Relaxed surfaces of GdTa7O19 (P-6c2)

Miller indices refer to the conventional cell with roughly a = 6.3 Å, c = 20.1 Å. A slab's termination, or an adsorbate's site, needn't be the most stable one. Unless it was free, the lattice is the bulk crystal's, which may come from another functional.

A (0001) slab with H added as an adsorbate (4 Gd, 1 H, 76 O and 28 Ta atoms, net moment 27 μB), relaxed in r2SCAN with the first 29 atoms held:
109
Lattice="6.2188 0 0 0 10.7712 0 0 0 35.3134" pbc="T T F"
O 1.097 9.389 6.218
O 4.351 10.759 6.2
O 3.926 5.505 7.085
O 0.065 3.776 7.716
Ta 4.083 0.073 7.882
Ta 1.048 9.04 7.888
O 2.247 0.809 7.997
O 1.735 6.981 8.014
O 5.513 8.187 7.976
O 3.141 8.975 8.022
O 4.794 2.038 8.121
O 2.327 3.438 8.24
Ta 4.291 4.06 8.34
Ta 3.96 7.131 8.328
O 6.14 0.016 8.431
Ta 0.711 1.908 8.356
Ta 1.19 5.209 8.61
O 5.572 5.811 8.824
O 3.132 5.449 9.329
O 0.681 2.047 10.186
O 1.428 9.286 10.197
O 4.1 10.396 10.247
O 4.724 3.74 10.253
O 3.814 7.562 10.253
O 1.058 4.865 10.456
Ta 3.065 9.122 11.179
Gd 6.144 10.669 11.331
Ta 6.172 3.573 11.573
Gd 3.133 5.438 11.572
O 5.646 1.989 12.492
O 2.509 7.447 12.495
O 4.712 9.263 12.496
O 2.047 10.282 12.494
O 1.653 3.8 12.572
O 5.178 4.855 12.565
O 6.215 0.001 14.051
O 3.111 5.379 14.072
O 3.873 0.477 14.442
Ta 2.212 7.213 14.424
O 0.736 8.494 14.409
Ta 5.07 9.117 14.437
Ta 2.005 10.635 14.436
O 1.554 1.793 14.508
O 3.882 3.114 14.507
O 0.758 5.839 14.485
O 4.675 7.175 14.456
Ta 5.379 1.774 14.593
Ta 2.002 3.725 14.568
Ta 5.095 5.248 14.618
O 6.214 3.583 14.714
O 3.088 8.979 14.717
O 5.556 1.579 16.434
O 2.053 4.037 16.443
O 2.444 6.95 16.367
O 5.152 9.423 16.356
O 1.676 10.537 16.356
O 4.784 5.14 16.453
O 6.196 3.594 18.099
O 3.098 8.972 18.1
Ta 2.255 7.163 18.203
Ta 5.112 9.097 18.213
Ta 1.993 10.65 18.186
O 3.859 0.485 18.311
Ta 1.958 3.749 18.33
O 4.655 7.164 18.294
O 0.757 8.47 18.291
O 1.565 1.807 18.352
Ta 5.324 1.825 18.367
O 3.856 3.14 18.392
Ta 5.095 5.233 18.365
O 0.76 5.835 18.365
O 6.217 10.764 18.714
O 3.094 5.389 18.784
O 4.759 9.202 20.22
O 2.058 10.262 20.236
O 5.622 2.071 20.308
O 1.604 3.873 20.325
O 5.139 4.879 20.344
O 2.522 7.371 20.303
Gd 0.016 0.048 21.204
Ta 3.055 8.961 21.223
Gd 3.05 5.334 21.436
Ta 0.034 3.731 21.568
O 4.152 10.264 22.349
O 0.716 2.19 22.539
O 1.009 5.015 22.565
O 3.805 7.452 22.584
O 1.629 9.134 22.552
O 4.566 3.902 22.707
O 0.042 0.069 23.456
O 2.472 0.453 24.037
Ta 4.321 10.6 24.175
O 3.062 5.417 24.363
Ta 3.865 7.337 24.423
Ta 0.863 1.731 24.458
O 5.446 8.822 24.543
Ta 1.2 9.451 24.46
O 4.856 1.658 24.672
Ta 4.185 3.655 24.689
O 1.713 7.431 24.693
O 2.483 2.867 24.771
O 0.083 3.596 24.783
O 5.399 6.208 24.758
Ta 1.004 5.477 24.876
O 3.195 9.179 25.088
O 0.752 0.16 25.712
O 4.359 4.081 26.51
O 1.164 5.337 26.587
H 5.145 4.423 26.958

A (0001) slab with H added as an adsorbate (4 Gd, 1 H, 76 O and 28 Ta atoms, net moment 27 μB), relaxed in r2SCAN with the first 29 atoms held:
109
Lattice="6.2188 0 0 0 10.7712 0 0 0 35.3134" pbc="T T F"
O 1.097 9.389 6.218
O 4.351 10.759 6.2
O 3.926 5.505 7.085
O 0.065 3.776 7.716
Ta 4.083 0.073 7.882
Ta 1.048 9.04 7.888
O 2.247 0.809 7.997
O 1.735 6.981 8.014
O 5.513 8.187 7.976
O 3.141 8.975 8.022
O 4.794 2.038 8.121
O 2.327 3.438 8.24
Ta 4.291 4.06 8.34
Ta 3.96 7.131 8.328
O 6.14 0.016 8.431
Ta 0.711 1.908 8.356
Ta 1.19 5.209 8.61
O 5.572 5.811 8.824
O 3.132 5.449 9.329
O 0.681 2.047 10.186
O 1.428 9.286 10.197
O 4.1 10.396 10.247
O 4.724 3.74 10.253
O 3.814 7.562 10.253
O 1.058 4.865 10.456
Ta 3.065 9.122 11.179
Gd 6.144 10.669 11.331
Ta 6.172 3.573 11.573
Gd 3.133 5.438 11.572
O 5.646 1.99 12.492
O 2.513 7.454 12.494
O 4.714 9.268 12.496
O 2.048 10.285 12.496
O 1.648 3.806 12.575
O 5.178 4.86 12.56
O 6.217 0.006 14.054
O 3.113 5.384 14.068
O 3.874 0.484 14.441
Ta 2.215 7.218 14.424
O 4.68 7.181 14.448
O 0.739 8.501 14.41
Ta 5.072 9.121 14.436
Ta 2.007 10.64 14.436
O 1.554 1.796 14.516
O 3.884 3.116 14.507
O 0.76 5.847 14.484
Ta 5.381 1.779 14.597
Ta 2.005 3.731 14.581
Ta 5.098 5.253 14.605
O 6.214 3.588 14.708
O 3.092 8.986 14.715
O 5.561 1.579 16.437
O 2.048 4.049 16.441
O 4.784 5.144 16.438
O 2.457 6.972 16.361
O 5.155 9.436 16.358
O 1.682 10.533 16.363
O 6.196 3.603 18.092
O 3.109 8.974 18.126
Ta 2.267 7.165 18.203
Ta 5.118 9.131 18.214
Ta 1.986 10.633 18.194
O 3.875 0.458 18.311
O 1.566 1.797 18.344
Ta 1.966 3.73 18.349
Ta 5.115 5.269 18.34
O 0.761 5.873 18.348
O 4.676 7.19 18.284
O 0.778 8.515 18.29
Ta 5.325 1.829 18.371
O 3.846 3.104 18.398
O 0.005 0.004 18.748
O 3.109 5.388 18.737
O 4.782 9.217 20.246
O 5.627 2.072 20.314
O 1.606 3.887 20.295
O 5.16 4.919 20.303
O 2.54 7.362 20.291
O 2.065 10.28 20.261
Ta 3.075 8.953 21.203
Gd 0.023 0.045 21.258
Gd 3.024 5.293 21.466
Ta 6.149 3.745 21.555
O 4.121 10.274 22.4
O 0.7 2.149 22.527
O 1.606 9.115 22.524
O 4.536 3.874 22.578
O 0.985 4.971 22.55
O 3.794 7.458 22.588
O 0.023 0.033 23.576
O 2.39 0.37 24.165
Ta 4.279 10.553 24.232
O 3.045 5.388 24.318
Ta 0.797 1.789 24.4
Ta 3.865 7.291 24.423
Ta 1.206 9.337 24.399
O 5.402 8.78 24.546
O 1.671 7.391 24.621
O 4.812 1.614 24.721
O 2.361 2.824 24.778
O 0.004 3.591 24.756
O 5.383 6.172 24.771
Ta 4.128 3.653 24.869
Ta 0.997 5.425 24.869
O 3.168 9.106 25.152
O 0.608 0.125 25.883
O 4.186 3.968 26.551
O 1.269 5.348 26.557
H 1.044 0.196 26.74

A (0001) slab with H added as an adsorbate (4 Gd, 1 H, 76 O and 28 Ta atoms, net moment 29 μB), relaxed in r2SCAN with the first 29 atoms held:
109
Lattice="6.2188 0 0 0 10.7712 0 0 0 35.3134" pbc="T T F"
O 1.097 9.389 6.218
O 4.351 10.759 6.2
O 3.926 5.505 7.085
O 0.065 3.776 7.716
Ta 4.083 0.073 7.882
Ta 1.048 9.04 7.888
O 2.247 0.809 7.997
O 1.735 6.981 8.014
O 5.513 8.187 7.976
O 3.141 8.975 8.022
O 4.794 2.038 8.121
O 2.327 3.438 8.24
Ta 4.291 4.06 8.34
Ta 3.96 7.131 8.328
O 6.14 0.016 8.431
Ta 0.711 1.908 8.356
Ta 1.19 5.209 8.61
O 5.572 5.811 8.824
O 3.132 5.449 9.329
O 0.681 2.047 10.186
O 1.428 9.286 10.197
O 4.1 10.396 10.247
O 4.724 3.74 10.253
O 3.814 7.562 10.253
O 1.058 4.865 10.456
Ta 3.065 9.122 11.179
Gd 6.144 10.669 11.331
Ta 6.172 3.573 11.573
Gd 3.133 5.438 11.572
O 5.639 1.986 12.492
O 2.512 7.448 12.492
O 4.711 9.266 12.494
O 2.046 10.279 12.498
O 1.646 3.801 12.573
O 5.175 4.854 12.56
O 6.211 0 14.048
O 3.108 5.376 14.067
O 3.869 0.48 14.439
Ta 2.204 7.211 14.42
O 4.677 7.173 14.449
O 0.732 8.492 14.405
Ta 5.065 9.112 14.433
Ta 1.998 10.635 14.442
O 1.549 1.793 14.505
O 3.877 3.11 14.504
O 0.756 5.833 14.482
Ta 5.371 1.773 14.58
Ta 1.997 3.727 14.584
Ta 5.089 5.244 14.616
O 6.208 3.579 14.7
O 3.084 8.979 14.714
O 2.455 6.947 16.344
O 5.159 9.445 16.342
O 5.557 1.587 16.433
O 4.79 5.124 16.441
O 1.669 10.541 16.359
O 2.037 4.016 16.45
O 6.194 3.596 18.112
O 3.102 8.963 18.05
Ta 2.257 7.158 18.186
Ta 5.105 9.112 18.199
Ta 1.985 10.622 18.201
O 3.869 0.453 18.313
Ta 5.321 1.816 18.349
O 0.754 5.866 18.345
O 4.669 7.177 18.269
O 0.768 8.504 18.266
O 1.557 1.791 18.374
O 3.843 3.092 18.412
Ta 1.962 3.733 18.364
Ta 5.106 5.256 18.362
O 3.105 5.38 18.682
O 6.212 10.765 18.733
O 4.749 9.166 20.207
O 2.069 10.202 20.219
O 5.636 2.072 20.316
O 1.601 3.939 20.327
O 5.135 4.911 20.315
O 2.525 7.348 20.253
Ta 3.079 8.882 21.243
Gd 0.043 10.757 21.213
Ta 6.174 3.658 21.524
Gd 3.079 5.32 21.589
O 4.176 10.221 22.338
O 0.736 2.197 22.536
O 1.559 9.149 22.51
O 4.577 3.82 22.583
O 0.95 4.997 22.634
O 3.721 7.442 22.552
O 0.009 0.099 23.463
O 2.461 0.439 23.932
O 3.08 5.376 24.096
Ta 4.281 10.615 24.17
Ta 1.178 9.469 24.426
Ta 0.841 1.761 24.462
Ta 3.89 7.369 24.474
Ta 1.01 5.492 24.625
O 1.663 7.415 24.584
O 5.476 8.875 24.618
O 2.414 2.821 24.748
O 5.452 6.212 24.735
O 4.822 1.622 24.766
O 0.018 3.61 24.792
Ta 4.15 3.675 24.789
O 3.156 9.192 25.097
O 0.84 0.194 25.699
O 4.053 4.209 26.444
O 1.578 5.24 26.374
H 2.415 4.827 26.695

A (0001) slab (4 Gd, 76 O and 28 Ta atoms, net moment 28 μB), relaxed in r2SCAN with the first 29 atoms held:
108
Lattice="6.2188 0 0 0 10.7712 0 0 0 35.3134" pbc="T T F"
O 1.097 9.389 6.218
O 4.351 10.759 6.2
O 3.926 5.505 7.085
O 0.065 3.776 7.716
Ta 4.083 0.073 7.882
Ta 1.048 9.04 7.888
O 2.247 0.809 7.997
O 1.735 6.981 8.014
O 5.513 8.187 7.976
O 3.141 8.975 8.022
O 4.794 2.038 8.121
O 2.327 3.438 8.24
Ta 4.291 4.06 8.34
Ta 3.96 7.131 8.328
O 6.14 0.016 8.431
Ta 0.711 1.908 8.356
Ta 1.19 5.209 8.61
O 5.572 5.811 8.824
O 3.132 5.449 9.329
O 0.681 2.047 10.186
O 1.428 9.286 10.197
O 4.1 10.396 10.247
O 4.724 3.74 10.253
O 3.814 7.562 10.253
O 1.058 4.865 10.456
Ta 3.065 9.122 11.179
Gd 6.144 10.669 11.331
Ta 6.172 3.573 11.573
Gd 3.133 5.438 11.572
O 5.647 1.987 12.493
O 2.508 7.453 12.493
O 4.71 9.268 12.495
O 2.044 10.287 12.492
O 1.645 3.807 12.575
O 5.175 4.854 12.562
O 3.108 5.386 14.066
O 6.214 10.769 14.057
O 3.864 0.504 14.429
Ta 2.205 7.216 14.419
O 0.722 8.47 14.396
Ta 5.07 9.1 14.431
Ta 2.011 10.658 14.424
O 1.552 1.804 14.512
O 3.889 3.14 14.517
O 0.763 5.823 14.489
O 4.669 7.171 14.45
Ta 5.381 1.776 14.597
Ta 1.996 3.748 14.591
Ta 5.083 5.232 14.623
O 6.211 3.582 14.714
O 3.082 8.988 14.706
O 5.152 9.434 16.345
O 1.671 10.529 16.344
O 5.557 1.576 16.434
O 2.448 6.962 16.361
O 2.043 4.05 16.45
O 4.779 5.145 16.45
O 6.19 3.602 18.087
O 3.102 8.967 18.081
Ta 2.271 7.16 18.198
Ta 5.106 9.132 18.204
Ta 1.974 10.617 18.171
O 3.871 0.437 18.304
O 1.558 1.784 18.342
O 4.66 7.189 18.284
O 0.779 8.524 18.278
Ta 5.315 1.829 18.375
O 3.83 3.084 18.399
Ta 1.96 3.714 18.363
Ta 5.12 5.271 18.371
O 0.754 5.889 18.365
O 6.217 -0.001 18.73
O 3.104 5.384 18.74
O 4.755 9.192 20.22
O 2.067 10.241 20.232
O 5.617 2.066 20.302
O 1.599 3.881 20.298
O 5.151 4.902 20.302
O 2.535 7.373 20.303
Gd 0.025 0.052 21.225
Ta 3.064 8.959 21.22
Gd 3.031 5.283 21.463
Ta 6.17 3.733 21.615
O 4.166 10.25 22.34
O 0.702 2.177 22.543
O 0.987 5.007 22.546
O 1.611 9.128 22.54
O 4.533 3.895 22.594
O 3.792 7.432 22.608
O 0.019 0.064 23.467
O 2.46 0.426 23.97
Ta 4.297 10.595 24.185
O 3.029 5.4 24.359
Ta 3.819 7.293 24.436
Ta 0.848 1.744 24.469
Ta 1.18 9.445 24.453
O 5.435 8.823 24.554
O 1.684 7.422 24.67
O 4.841 1.595 24.782
O 2.399 2.802 24.821
O 0.027 3.59 24.774
O 5.354 6.194 24.797
Ta 4.154 3.655 24.907
Ta 0.973 5.456 24.91
O 3.172 9.161 25.078
O 0.816 0.12 25.709
O 4.199 4.006 26.576
O 1.242 5.375 26.593
